Relaxed surfaces of Ca2YLaGa2O8 (P21/m)

Miller indices refer to the conventional cell with roughly a = 11.6 Å, b = 6.7 Å, c = 5.3 Å, beta = 90.2°. A slab's termination, or an adsorbate's site, needn't be the most stable one. Unless it was free, the lattice is the bulk crystal's, which may come from another functional.

A (12-1) slab (16 Ca, 16 Ga, 8 La, 64 O and 8 Y atoms), relaxed in r2SCAN:
112
Lattice="12.5773 0 0 -4.5321 11.9347 0 0 0 26.6128" pbc="T T F"
O 7.817 3.717 7.844
O -0.964 7.457 8.254
O 1.68 5.44 8.507
O 7.937 6.65 8.533
O -0.455 11.28 8.56
O 6.181 10.527 8.825
La 9.274 2.534 8.921
Y 7.457 8.711 8.92
O -3.486 9.977 8.923
Ca 12.56 0.022 9.107
Ga 3.547 0.963 9.082
Ga 7.347 4.991 9.058
Ga 0.426 6.632 9.09
Ca 1.73 11.672 9.095
Ca 10.081 6.08 9.161
O 3.073 9.782 9.219
Ca 3.687 5.854 9.25
O 5.069 1.826 9.414
O 1.885 1.441 9.505
O 11.61 2.196 9.532
O 8.369 0.574 9.588
La -1.341 9.366 9.587
Ga 4.572 10.746 9.63
Y 0.96 3.655 9.878
O 5.756 5.14 9.959
O -0.521 5.255 10.086
O 8.796 4.384 10.296
O 0.758 7.946 10.446
O 2.901 4.301 10.797
O -2.419 7.532 10.88
O 7.19 8.351 11.012
O 3.647 7.061 11.158
La 5.027 3.174 11.32
Y 2.559 9.024 11.256
O 12.2 0.029 11.371
Ga 11.541 1.771 11.381
O 1.565 11.202 11.385
O 4.545 10.476 11.508
O -1.469 10.577 11.842
Ca 8.002 0.588 11.934
O 0.493 2.686 11.94
Ca -0.518 6.624 11.912
Ca 5.844 6.625 11.865
Ga 8.717 7.709 11.933
Ca 1.754 0.63 11.956
Ga 2.996 5.607 12.161
O 9.967 2.001 12.271
Ga 0.049 11.535 12.33
O 3.914 1.353 12.375
O 7.078 2.793 12.44
Y 8.98 4.181 12.55
La 6.632 10.162 12.56
O 8.002 6.171 12.71
O 4.534 5.037 13.048
O 1.412 5.812 13
O -1.647 5.021 13.289
O 8.754 8.946 13.324
O 5.695 8.155 13.613
O 2.573 8.93 13.565
O -0.895 7.795 13.903
La 0.475 3.805 14.052
Y -1.873 9.786 14.063
O 7.725 0.678 14.237
O 0.03 11.173 14.172
O 1.672 0.03 14.341
Ga 7.058 2.432 14.283
Ga 4.111 8.359 14.451
Ca 3.638 1.443 14.679
Ca 9.885 1.402 14.656
Ga -1.61 6.258 14.68
Ca 1.263 7.341 14.748
Ca 7.625 7.343 14.701
O 6.614 11.28 14.673
O 8.577 3.389 14.77
O 2.562 3.49 15.105
Ga 0.098 0.261 15.232
O -0.56 2.003 15.242
O 5.543 2.765 15.228
La 2.08 10.793 15.293
Y 4.548 4.943 15.357
O 3.46 6.906 15.455
O -0.083 5.616 15.601
O 9.526 6.434 15.733
O 4.206 9.666 15.815
O 6.349 6.02 16.166
O -1.689 9.582 16.317
O 7.628 8.711 16.527
O 1.351 8.827 16.654
Y 6.147 10.312 16.734
O 3.27 1.458 17.025
Ga 2.535 3.221 16.983
La 8.448 4.601 17.026
O 9.755 0.591 17.108
O 8.074 11.77 17.081
O 6.571 0.205 17.198
O 4.035 4.185 17.394
Ca 3.421 8.113 17.363
Ga 8.093 1.069 17.531
Ca 11.657 2.01 17.506
Ca 5.377 2.295 17.518
Ga 6.681 7.335 17.522
Ca -2.974 7.886 17.452
Ga -0.24 8.975 17.555
O 10.593 3.989 17.69
Y -0.349 5.256 17.693
La -2.167 11.432 17.692
O 0.926 3.439 17.788
O 7.562 2.686 18.053
O -0.83 7.316 18.08
O 5.427 8.526 18.106
O 8.071 6.509 18.359
O -0.71 10.249 18.769

A (12-1) slab (16 Ca, 16 Ga, 8 La, 64 O and 8 Y atoms), relaxed in r2SCAN with the first 47 atoms held:
112
Lattice="12.5773 0 0 -4.5321 11.9347 0 0 0 26.345" pbc="T T F"
O 8.136 6.46 11.218
La 9.447 2.494 11.345
Y 7.127 8.446 11.384
Ga 3.449 1.067 11.508
O -3.513 9.796 11.507
O 6.131 10.605 11.498
O -0.404 11.263 11.495
Ga 0.607 6.998 11.89
O 3.062 9.904 11.948
Ca 0 0 11.967
Ca 6.289 0 11.967
O 4.983 2.03 11.987
Ga 7.438 4.937 12.045
Ca -2.266 5.967 11.967
Ca 4.023 5.967 11.967
O 8.45 0.672 12.439
O 1.914 1.33 12.437
O 11.558 2.139 12.428
Ga 4.596 10.867 12.427
Y 0.918 3.489 12.551
La -1.402 9.441 12.59
O -0.091 5.474 12.717
O 8.928 4.303 13.02
O 5.909 5.133 12.988
O 0.679 8.225 13.325
O 2.861 4.387 13.362
O -2.369 7.479 13.7
O 7.19 8.309 13.667
O 3.631 7.138 13.971
La 4.942 3.171 14.097
Y 2.622 9.123 14.136
O 12.2 0.005 14.248
Ga 11.521 1.745 14.26
O 4.559 10.473 14.259
O 1.626 11.282 14.25
Ga 8.679 7.675 14.642
Ca 1.784 0.677 14.72
Ca 8.072 0.677 14.72
O 0.478 2.708 14.739
Ca -0.483 6.645 14.72
Ca 5.806 6.645 14.72
O -1.443 10.582 14.701
Ga 2.933 5.614 14.798
O 3.944 1.349 15.192
O 9.986 2.007 15.19
O 7.053 2.816 15.181
Ga 0.091 11.545 15.18
O -0.32 3.023 7.97
O 3.622 6.783 8.365
O 9.753 7.12 8.426
O 4.009 10.584 8.618
O 6.302 4.858 8.661
La 1.223 1.791 8.817
O 0.024 5.923 8.78
Y -0.924 7.893 8.872
O -1.911 10.03 8.88
O 0.918 9.23 8.994
Ga 8.003 0.272 9.091
Ca 8.458 5.54 9.081
Ga -0.684 4.302 9.215
Ca 2.11 5.353 9.248
Ga 5.051 6.043 9.226
Ca 6.191 11.038 9.156
Ca -0.068 11.208 9.177
O 7.467 9.2 9.322
O 9.506 1.149 9.448
O 6.361 0.74 9.593
La 3.02 8.672 9.568
Ga -3.538 10.068 9.607
O 3.493 1.517 9.673
O -4.27 11.88 9.666
Y 5.486 3.009 9.875
O 10.328 4.423 10.168
O 4.077 4.614 10.199
O 0.847 3.587 10.36
O 5.293 7.333 10.624
O 7.336 3.504 10.909
O 2.136 6.809 11.006
O -0.936 7.668 11.102
Y 8.999 4.213 15.247
La 6.641 10.125 15.214
O 7.979 6.207 15.576
O 4.459 5.048 15.779
O 1.509 5.806 15.888
O 8.712 8.983 15.992
O -1.732 5.284 16.173
O -0.44 8.005 16.631
O 5.878 8.077 16.674
O 2.856 9.009 16.684
Y -1.927 9.601 16.748
La 0.345 3.878 16.935
Ga 7.023 2.586 17.034
O 7.684 0.72 17.135
O 0.102 11.165 17.084
O -2.832 11.796 17.191
Ga 4.253 7.989 17.314
O 6.523 11.357 17.3
O 8.561 3.453 17.433
Ca 3.543 1.361 17.464
Ca 9.901 1.611 17.455
Ca 7.939 7.383 17.467
Ga 0.005 0.3 17.57
Ga -1.442 6.565 17.552
Ca 1.402 7.145 17.641
O 2.516 3.314 17.711
Y 4.136 4.557 17.805
La 2.156 10.884 17.799
O 5.408 2.75 17.866
O -0.498 1.957 17.998
O -2.64 7.778 18.187
O 3.623 6.682 18.347
O -0.07 5.727 18.417

A (12-1) slab (16 Ca, 16 Ga, 8 La, 64 O and 8 Y atoms), relaxed in r2SCAN with the first 47 atoms held:
112
Lattice="12.5773 0 0 -4.5321 11.9347 0 0 0 26.345" pbc="T T F"
O 8.136 6.46 11.218
La 9.447 2.494 11.345
Y 7.127 8.446 11.384
Ga 3.449 1.067 11.508
O -3.513 9.796 11.507
O 6.131 10.605 11.498
O -0.404 11.263 11.495
Ga 0.607 6.998 11.89
O 3.062 9.904 11.948
Ca 0 0 11.967
Ca 6.289 0 11.967
O 4.983 2.03 11.987
Ga 7.438 4.937 12.045
Ca -2.266 5.967 11.967
Ca 4.023 5.967 11.967
O 8.45 0.672 12.439
O 1.914 1.33 12.437
O 11.558 2.139 12.428
Ga 4.596 10.867 12.427
Y 0.918 3.489 12.551
La -1.402 9.441 12.59
O -0.091 5.474 12.717
O 8.928 4.303 13.02
O 5.909 5.133 12.988
O 0.679 8.225 13.325
O 2.861 4.387 13.362
O -2.369 7.479 13.7
O 7.19 8.309 13.667
O 3.631 7.138 13.971
La 4.942 3.171 14.097
Y 2.622 9.123 14.136
O 12.2 0.005 14.248
Ga 11.521 1.745 14.26
O 4.559 10.473 14.259
O 1.626 11.282 14.25
Ga 8.679 7.675 14.642
Ca 1.784 0.677 14.72
Ca 8.072 0.677 14.72
O 0.478 2.708 14.739
Ca -0.483 6.645 14.72
Ca 5.806 6.645 14.72
O -1.443 10.582 14.701
Ga 2.933 5.614 14.798
O 3.944 1.349 15.192
O 9.986 2.007 15.19
O 7.053 2.816 15.181
Ga 0.091 11.545 15.18
O -0.325 3.019 7.963
O 3.616 6.788 8.361
O 9.757 7.101 8.41
O 6.294 4.86 8.65
O 4.009 10.584 8.619
La 1.221 1.796 8.816
O 0.013 5.921 8.76
Y -0.911 7.898 8.874
O -1.91 10.02 8.876
O 0.916 9.227 8.989
Ga 8.004 0.273 9.091
Ca 8.444 5.52 9.091
Ga -0.689 4.299 9.208
Ca 2.105 5.357 9.243
Ga 5.044 6.043 9.22
Ca 6.191 11.038 9.158
Ca -0.07 11.21 9.179
O 7.477 9.196 9.314
O 9.508 1.148 9.445
O 6.36 0.74 9.588
La 3.028 8.673 9.577
Ga -3.534 10.075 9.612
O 3.492 1.514 9.67
O -4.267 11.88 9.662
Y 5.482 3.008 9.877
O 10.324 4.425 10.16
O 4.072 4.615 10.191
O 0.842 3.592 10.352
O 5.291 7.336 10.615
O 7.344 3.52 10.886
O 2.132 6.81 10.996
O -0.935 7.666 11.093
La 6.636 10.121 15.227
Y 9.002 4.215 15.258
O 7.981 6.208 15.577
O 4.46 5.025 15.759
O 1.496 5.796 15.867
O 8.717 8.987 15.987
O -1.731 5.291 16.179
O -0.432 8.013 16.623
O 5.877 8.081 16.676
O 2.848 9.019 16.654
Y -1.922 9.603 16.75
La 0.351 3.884 16.944
Ga 7.026 2.581 17.034
O 7.688 0.716 17.13
O 0.106 11.166 17.084
O -2.824 11.804 17.192
O 6.533 11.365 17.298
O 8.566 3.448 17.431
Ga 4.287 8.111 17.446
Ca 3.551 1.373 17.462
Ca 9.905 1.606 17.455
Ca 7.937 7.394 17.467
Ga 0.013 0.309 17.572
Ga -1.427 6.578 17.553
Ca 1.436 7.148 17.604
O 2.524 3.327 17.709
Y 4.149 4.574 17.794
La 2.171 10.866 17.793
O 5.416 2.754 17.87
O -0.495 1.962 18.007
O -2.632 7.789 18.184
O 3.634 6.685 18.323
O -0.049 5.744 18.411

A (010) slab (16 Ca, 16 Ga, 8 La, 64 O and 8 Y atoms), relaxed in r2SCAN with the first 44 atoms held:
112
Lattice="10.6454 0 0 -0.0319 11.589 0 0 0 29.0362" pbc="T T F"
O 1.499 0.54 12.844
O 6.822 0.54 12.844
La 2.678 2.57 12.844
La 8.001 2.57 12.844
O 3.821 4.74 12.844
O 9.144 4.74 12.844
Ga 0.305 4.775 12.844
Ga 5.628 4.775 12.844
O 1.129 6.452 12.844
O 6.452 6.452 12.844
Y 5.259 8.341 12.844
Y 10.582 8.341 12.844
Ga 2.27 10.443 12.844
O 4.083 10.41 12.844
Ga 7.593 10.443 12.844
O 9.405 10.41 12.844
O 1.341 9.622 14.25
O 6.664 9.622 14.25
O 1.142 3.927 14.31
O 6.465 3.927 14.31
Ca 0 0 14.518
Ca 5.323 0 14.518
Ca 2.645 5.795 14.518
Ca 7.968 5.795 14.518
O 4.149 7.662 14.726
O 9.472 7.662 14.726
O 3.95 1.967 14.787
O 9.272 1.967 14.787
Ga 3.021 1.146 16.193
Ga 8.344 1.146 16.193
O 1.208 1.179 16.193
O 6.531 1.179 16.193
Y 0.032 3.248 16.193
Y 5.354 3.248 16.193
O 4.162 5.137 16.193
O 9.484 5.137 16.193
O 1.47 6.849 16.193
Ga 4.986 6.814 16.193
O 6.793 6.849 16.193
Ga 10.309 6.814 16.193
La 2.613 9.019 16.193
La 7.935 9.019 16.193
O 3.791 11.049 16.193
O 9.114 11.049 16.193
Ca 10.486 0.411 7.828
Ca 3.089 5.363 8.04
O 9.304 2.159 8.139
O 3.92 7.52 8.132
O 3.382 2.879 8.423
O 10.532 8.49 8.693
Ga 2.916 1.294 9.323
O 3.369 11.1 9.255
O 9.058 11.204 9.325
O 1.069 1.281 9.405
Ga 8.271 1.306 9.438
O 9.586 5.228 9.444
O 1.618 6.343 9.364
La 2.431 8.905 9.355
Ga 10.499 6.817 9.52
Ga 5.043 7.043 9.525
O 6.833 7.219 9.504
O 6.494 1.374 9.579
Y 10.544 3.303 9.698
O 4.509 5.244 9.682
La 8.28 8.981 9.651
Y 5.193 3.144 9.788
O 3.895 1.803 10.927
O 9.271 1.987 10.922
Ca 7.928 5.786 11.011
O 4.062 7.817 10.971
Ca 5.211 11.445 10.951
O 9.5 7.547 11.056
Ca -0.005 11.586 11.138
Ca 2.72 5.853 11.233
O 1.175 3.906 11.423
O 6.486 3.91 11.43
O 1.342 9.599 11.427
O 6.74 9.624 11.398
O 3.911 1.986 17.61
O 9.245 1.972 17.628
O 4.131 7.664 17.635
O 9.436 7.655 17.616
Ca 7.926 5.792 17.833
Ca 5.324 0.128 17.931
O 1.107 4.035 17.947
Ca 2.649 5.794 18.018
Ca -0.005 11.565 18.001
O 6.579 3.832 18.062
O 1.417 9.662 18.084
O 6.632 9.694 18.115
Y 5.334 8.394 19.298
La 2.308 2.612 19.402
Y 0.18 8.368 19.383
O 9.431 10.157 19.421
O 1.776 0.463 19.523
O 3.807 4.419 19.526
Ga 5.589 4.532 19.502
Ga 0.092 4.764 19.472
O 0.967 6.331 19.559
O 6.204 6.374 19.583
Ga 7.678 10.328 19.594
La 8.289 2.644 19.656
O 8.93 5.106 19.699
Ga 2.333 10.346 19.69
O 4.213 10.373 19.684
O 6.949 0.463 19.852
O 0.038 3.111 20.291
O 1.652 9.115 20.786
O 6.635 3.871 20.924
O 6.687 9.351 20.891
Ca 7.556 5.81 21.187
Ca 5.514 11.116 21.273

A (100) slab (4 Ca, 4 Ga, 2 La, 16 O and 2 Y atoms), relaxed in r2SCAN with the first 11 atoms held:
28
Lattice="5.3227 0 0 0 6.6981 0 0 0 26.6225" pbc="T T F"
Y 5.291 1.675 11.608
O 4.181 3.557 12.287
O 4.181 6.49 12.287
O 1.502 5.024 13.1
Ga 5.018 5.024 13.135
O 1.161 1.675 13.496
Ca 2.677 0 14.154
Ca 2.677 3.349 14.154
O 4.193 5.024 14.812
Ga 0.337 1.675 15.173
O 3.853 1.675 15.208
O 1.288 1.675 7.783
Ca 5.18 0.073 8.52
Ca 5.18 3.276 8.52
O 3.971 5.024 8.925
Ga 2.186 1.675 9.38
O 4.004 1.675 9.565
O 1.318 0.259 10.286
O 1.318 3.09 10.286
La 2.696 5.024 10.866
O 1.206 0.237 16.018
O 1.206 3.112 16.018
Y 0.111 5.024 16.726
La 2.736 1.675 17.335
O 3.924 3.604 17.821
O 3.924 6.443 17.821
Ga 2.961 5.024 18.352
O 1.259 5.024 18.604

A (11-1) slab (12 Ca, 12 Ga, 6 La, 48 O and 6 Y atoms), relaxed in r2SCAN with the first 33 atoms held:
84
Lattice="8.5555 0 0 -3.3313 12.3239 0 0 0 27.5299" pbc="T T F"
O 4.869 1.45 11.584
Ga 3.19 0.628 11.725
O -0.567 7.562 11.739
O 0.358 11.153 11.707
O 6.31 4.503 11.873
Ga 1.102 6.851 12.269
O -2.687 10.052 12.86
O 2.063 1.141 13.048
Y 1.331 3.401 13.21
O 3.495 4.142 13.264
O 4.636 6.83 13.272
La -0.375 9.557 13.266
Ca 0 0 13.359
O 0.589 5.494 13.446
Ca -1.666 6.162 13.359
La 5.599 2.767 13.452
O 1.729 8.182 13.454
Y 3.894 8.923 13.507
O 3.162 11.183 13.67
O 7.911 2.272 13.858
Ga 4.123 5.473 14.449
O -1.086 7.821 14.845
O 4.866 1.171 15.011
O 5.791 4.762 14.979
Ga 2.034 11.696 14.993
O 0.355 10.874 15.134
Ca 2.622 0.709 15.318
Ca 0.956 6.871 15.318
O 1.557 2.867 15.503
O 0.378 0.246 15.626
Ga -0.121 2.045 15.643
O 4.677 8.979 15.657
O 2.999 5.921 15.791
O 2.82 6.311 7.897
Ga 4.305 5.572 8.552
O 0.617 8.726 9.056
O 1.914 12.076 9.201
O 3.894 3.977 9.266
Ca 1.541 4.938 9.339
La 2.755 8.271 9.315
O -0.598 5.503 9.362
Ca -0.02 10.893 9.442
Y 4.833 1.812 9.466
O 6.889 2.629 9.463
O 5.182 6.793 9.516
Y -1.194 7.628 9.702
La 0.307 1.368 9.782
O -2.04 9.753 9.76
O 2.608 0.925 9.914
Ga 7.407 4.138 10.461
O 2.214 6.47 10.836
O 0.605 3.382 10.912
O 3.681 9.457 11.11
Ga 5.386 10.229 11.076
O 4.862 12.067 11.06
Ca 2.584 11.548 11.399
Ca 4.251 5.488 11.5
Ga -2.227 8.341 16.166
O 2.488 11.474 16.788
O 1.541 8.363 16.852
O 7.371 2.633 16.997
Y 6.646 4.923 17.157
O 0.133 5.787 17.191
O -1.596 9.747 17.186
Ca 5.299 1.347 17.372
O 5.937 6.982 17.375
Ca 3.668 7.633 17.407
Y 0.525 10.187 17.419
La 4.771 10.946 17.416
La 2.241 4.353 17.52
O 3.231 0.248 17.619
O 4.566 3.731 17.765
Ga 0.901 7.211 18.282
Ga 1.934 0.932 18.619
O 2.39 6.273 18.747
O 4.506 9.229 18.732
O 0.354 0.216 18.993
O 1.722 2.654 19.042
O 0.071 8.581 19.116
Ca -2.123 8.348 19.157
Ca -0.561 2.315 19.352
Ga 5.345 3.432 19.377
O 6.803 4.466 19.377
O 5.767 1.732 19.595
